Relaxed surfaces of MoTiTe (I4/mmm)

Miller indices refer to the conventional cell with roughly a = 4.2 Å, c = 13.2 Å. A slab's termination, or an adsorbate's site, needn't be the most stable one. Unless it was free, the lattice is the bulk crystal's, which may come from another functional.

A (001) slab (4 Mo, 4 Te and 4 Ti atoms), relaxed in r2SCAN:
12
Lattice="4.3024 0 0 0 4.3024 0 0 0 24.7993" pbc="T T F"
Te 0 0 7.273
Ti 2.151 2.151 7.702
Mo 2.151 0 9.207
Mo 0 2.151 9.207
Ti 2.151 2.151 10.832
Te 0 0 11.082
Te 2.151 2.151 13.717
Ti 0 0 13.968
Mo 2.151 0 15.592
Mo 0 2.151 15.592
Ti 0 0 17.097
Te 2.151 2.151 17.527
